Relaxed point defects in Ba3P2O8 (R-3m)

Each is one defect in a periodic cell, named by the atoms that it adds and removes. Nearby atoms may have rearranged, and its site needn't be the most stable one. Unless it was free, the lattice is the bulk crystal's, which may come from another functional.

F in place of one O atom (Ba12FO31P8, charge +1), relaxed in r2SCAN:
52
Lattice="-5.6126 -3.2404 7.0211 0 6.4808 7.0211 -5.6126 3.2404 -7.0211" pbc="T T T"
O -7.16 2.348 -4.938
O -4.065 2.348 -4.937
O -5.613 5.029 -4.935
Ba -5.614 3.238 -2.722
P -8.383 1.641 -1.551
P -2.844 1.641 -1.552
P -5.614 6.437 -1.553
O -8.341 1.666 -0.017
O -2.879 1.664 -0.018
O -5.611 6.397 -0.019
F -5.613 3.238 0.069
P -5.613 3.241 1.7
O -5.613 1.775 2.045
O -6.883 3.975 2.042
O -4.342 3.975 2.039
O -7.153 -0.894 2.11
O -4.072 -0.894 2.116
O -9.965 3.975 2.11
O -1.261 3.975 2.116
O -8.424 6.644 2.117
O -2.802 6.644 2.117
Ba -8.452 1.602 2.626
Ba -2.774 1.603 2.625
Ba -5.612 6.52 2.624
Ba -5.615 -0.041 4.406
Ba -8.455 4.879 4.406
Ba -2.773 4.88 4.406
O -6.873 2.513 4.847
O -4.357 2.513 4.841
O -5.615 4.692 4.84
O -8.451 -0.148 4.928
O -2.778 -0.148 4.929
O -9.966 2.475 4.929
O -1.263 2.475 4.934
O -7.13 7.389 4.93
O -4.1 7.389 4.935
P -5.614 3.24 5.376
O -5.61 3.243 6.914
Ba -8.308 1.685 6.998
Ba -2.921 1.685 6.997
Ba -5.614 6.35 6.997
Ba -0.003 6.48 7.012
O -5.617 0.038 7.064
O -8.389 4.839 7.064
O -2.84 4.841 7.066
P -5.614 0.013 8.599
P -8.409 4.855 8.599
P -2.817 4.855 8.6
Ba -5.614 3.241 9.666
O -5.615 1.423 11.983
O -7.187 4.146 11.984
O -4.043 4.147 11.992

F in place of one O atom (Ba12FO31P8, charge -1), relaxed in r2SCAN:
52
Lattice="-5.6126 -3.2404 7.0211 0 6.4808 7.0211 -5.6126 3.2404 -7.0211" pbc="T T T"
O -7.141 2.334 -4.958
O -4.072 2.33 -4.95
O -5.607 5.017 -4.908
Ba -5.609 3.216 -2.773
P -5.606 6.624 -1.655
P -8.37 1.611 -1.577
P -2.854 1.609 -1.577
F -5.601 4.243 -0.57
O -5.609 6.784 -0.124
O -8.35 1.637 -0.043
O -2.888 1.636 -0.043
Ba -8.228 4.807 -0.017
Ba -2.976 4.802 -0.018
Ba -5.606 0.006 0.068
P -5.612 2.953 1.635
O -9.954 3.963 2.019
O -1.261 3.964 2.038
O -8.371 6.623 2.041
O -2.837 6.621 2.041
O -7.168 -0.931 2.118
O -4.044 -0.931 2.122
O -4.358 3.839 2.149
O -6.86 3.84 2.166
O -5.606 1.637 2.545
Ba -5.607 6.375 2.538
Ba -8.411 1.612 2.661
Ba -2.807 1.611 2.662
Ba -8.365 4.856 4.375
Ba -2.849 4.853 4.376
Ba -5.611 -0.048 4.466
O -9.942 2.679 4.848
O -1.269 2.676 4.849
O -8.452 -0.181 4.899
O -2.77 -0.178 4.9
O -7.11 7.369 4.91
O -4.11 7.364 4.904
O -5.609 4.683 4.962
O -6.879 2.502 5.072
O -4.335 2.503 5.072
P -5.608 3.241 5.549
O -5.627 -0.106 7.038
O -8.393 4.907 7.037
O -2.829 4.906 7.036
Ba -11.217 6.455 6.994
O -5.609 3.332 7.076
P -5.612 -0.019 8.564
P -8.42 4.85 8.566
P -2.794 4.851 8.564
Ba -5.605 3.223 9.642
O -5.607 1.586 11.804
O -7.203 4.111 11.968
O -4.017 4.112 11.961

F in place of one O atom (Ba12FO31P8, atomic moments summing to 0.7 μB), relaxed in r2SCAN:
52
Lattice="-5.6126 -3.2404 7.0211 0 6.4808 7.0211 -5.6126 3.2404 -7.0211" pbc="T T T"
O -7.154 2.341 -4.958
O -4.06 2.339 -4.95
O -5.607 5.019 -4.934
Ba -5.609 3.25 -2.754
P -8.35 1.633 -1.567
P -2.87 1.631 -1.566
P -5.608 6.569 -1.626
F -5.607 3.973 -0.396
O -5.609 6.684 -0.095
O -8.271 1.686 -0.033
O -2.951 1.685 -0.033
Ba -8.32 4.843 -0.029
Ba -2.893 4.838 -0.028
Ba -5.605 9.683 -0.025
P -5.609 3.098 1.752
O -9.954 3.963 2.04
O -7.152 -0.92 2.117
O -4.061 -0.92 2.122
O -1.261 3.963 2.052
O -8.391 6.63 2.063
O -2.821 6.629 2.062
O -6.873 3.893 2.158
O -4.343 3.893 2.151
O -5.607 1.668 2.354
Ba -8.445 1.596 2.647
Ba -2.771 1.596 2.645
Ba -5.607 6.477 2.578
Ba -5.61 -0.06 4.44
Ba -8.405 4.874 4.393
Ba -2.812 4.873 4.393
O -8.453 -0.166 4.892
O -2.767 -0.164 4.892
O -9.955 2.603 4.88
O -1.261 2.602 4.882
O -5.61 4.676 4.905
O -7.104 7.378 4.903
O -4.115 7.375 4.904
O -6.875 2.495 4.976
O -4.344 2.495 4.973
O -9.622 7.368 4.988
O -1.597 7.367 4.988
P -5.609 3.23 5.477
O -5.618 -0.056 7.032
O -5.608 3.294 7.008
O -8.376 4.892 7.045
O -2.847 4.891 7.044
Ba -5.608 6.408 7.036
P -5.609 -0.007 8.561
P -8.406 4.852 8.576
P -2.81 4.853 8.575
Ba -5.607 3.217 9.635
O -5.608 1.531 11.839
